Relaxed structures from a DFT study of the bcc Mo(110) / about 7 Å of melt-quenched MoO2 / fcc Cu(111) junction

They can include metastable forms and reference structures, such as a clean host or a free molecule. Learned potentials proposed many of the starting structures, and made any amorphous part.

One of the parted halves (Cu70), relaxed in r2SCAN with the first 28 atoms held:
70
Lattice="6.7783 0 0 -0.1807 11.4159 0 0 0 40" pbc="T T F"
Cu 2.054 0.69 30.051
Cu 6.399 1.505 30.051
Cu 3.965 2.321 30.051
Cu 1.531 3.136 30.051
Cu 5.876 3.952 30.051
Cu 3.442 4.767 30.051
Cu 1.008 5.583 30.051
Cu 5.353 6.398 30.051
Cu 2.919 7.213 30.051
Cu 0.485 8.029 30.051
Cu 4.83 8.844 30.051
Cu 2.396 9.66 30.051
Cu -0.038 10.475 30.051
Cu 4.307 11.29 30.051
Cu 0.623 0.455 32.117
Cu 4.968 1.271 32.117
Cu 2.534 2.086 32.117
Cu 0.1 2.902 32.117
Cu 4.445 3.717 32.117
Cu 2.011 4.532 32.117
Cu 6.356 5.348 32.117
Cu 3.922 6.163 32.117
Cu 1.488 6.979 32.117
Cu 5.833 7.794 32.117
Cu 3.399 8.61 32.117
Cu 0.965 9.425 32.117
Cu 5.31 10.24 32.117
Cu 2.876 11.056 32.117
Cu 1.994 0.589 23.898
Cu 6.338 1.405 23.898
Cu 3.904 2.22 23.898
Cu 1.471 3.035 23.898
Cu 5.815 3.851 23.898
Cu 3.381 4.666 23.898
Cu 0.948 5.482 23.898
Cu 5.292 6.297 23.898
Cu 2.859 7.112 23.898
Cu 0.425 7.928 23.898
Cu 4.769 8.743 23.898
Cu 2.336 9.559 23.898
Cu -0.098 10.374 23.898
Cu 4.247 11.19 23.898
Cu 0.566 0.352 25.94
Cu 4.91 1.167 25.94
Cu 2.476 1.983 25.94
Cu 0.043 2.798 25.94
Cu 4.387 3.613 25.94
Cu 1.954 4.429 25.94
Cu 6.298 5.244 25.94
Cu 3.864 6.06 25.94
Cu 1.431 6.875 25.94
Cu 5.775 7.691 25.94
Cu 3.342 8.506 25.94
Cu 0.908 9.322 25.94
Cu 5.252 10.137 25.94
Cu 2.819 10.952 25.94
Cu 5.916 0.113 27.996
Cu 3.482 0.929 27.996
Cu 1.048 1.744 27.996
Cu 5.393 2.559 27.996
Cu 2.959 3.375 27.996
Cu 0.525 4.19 27.996
Cu 4.87 5.006 27.996
Cu 2.436 5.821 27.996
Cu 0.003 6.636 27.996
Cu 4.347 7.452 27.996
Cu 1.913 8.267 27.996
Cu 6.258 9.083 27.996
Cu 3.824 9.898 27.996
Cu 1.39 10.714 27.996
